Relaxed surfaces of MoLiCo2N4 (I-42m)

Miller indices refer to the conventional cell with roughly a = 4.4 Å, c = 8.8 Å. A slab's termination, or an adsorbate's site, needn't be the most stable one. Unless it was free, the lattice is the bulk crystal's, which may come from another functional.

A (102) slab (16 Co, 8 Li, 8 Mo and 32 N atoms), relaxed in r2SCAN:
64
Lattice="4.5735 0 0 0 12.5056 0 0 0 25.6952" pbc="T T F"
N 0.806 1.726 7.256
N 1.052 4.915 7.394
Li 0.055 9.648 7.44
N 1.089 7.952 7.533
N 1.199 11.324 7.597
Mo 0.107 3.323 7.674
Co 0.093 6.419 7.698
Co 0.256 0.128 7.765
N 3.248 6.288 8.837
Li 2.255 1.588 8.863
Co 2.152 4.697 8.898
Mo 2.252 7.914 8.911
N 3.378 3.262 8.977
N 3.324 9.466 9.001
Co 2.266 11.024 8.977
N 3.529 12.45 8.989
Co 0.059 3.122 10.415
N 1.22 4.609 10.534
Li 4.555 6.269 10.525
N 1.224 7.916 10.515
Co 0.001 9.374 10.492
N 1.103 10.959 10.483
Mo 0.054 12.497 10.544
N 1.1 1.553 10.635
N 3.386 3.073 11.914
N 3.549 0.009 12.075
Co 2.32 1.476 12.066
Mo 2.309 4.587 12.069
Co 2.291 7.725 12.055
N 3.54 9.169 12.078
Li 2.324 10.841 12.127
N 3.351 6.138 12.191
N 1.064 7.602 13.507
N 1.262 1.226 13.623
Li 0.037 2.899 13.571
N 1.254 4.572 13.62
Co 0.005 6.016 13.643
Mo 0.022 9.153 13.629
Co 0.032 12.265 13.632
N 1.099 10.667 13.785
N 3.386 12.188 15.064
Mo 2.341 1.244 15.154
N 3.39 2.781 15.216
Co 2.288 4.367 15.207
N 3.511 5.824 15.183
Li 2.268 7.472 15.172
N 3.506 9.132 15.165
Co 2.345 10.618 15.284
N 1.242 1.29 16.71
Co 4.553 2.716 16.722
N 1.037 4.275 16.698
N 1.09 10.48 16.721
Mo 4.539 5.827 16.787
Co 4.438 9.045 16.801
Li 4.539 12.153 16.837
N 0.962 7.453 16.861
Co 2.543 1.108 17.933
Co 2.38 7.322 18
Mo 2.393 10.418 18.024
N 3.486 2.417 18.102
N 3.376 5.788 18.165
Li 2.342 4.093 18.259
N 3.337 8.827 18.307
N 3.091 12.016 18.443
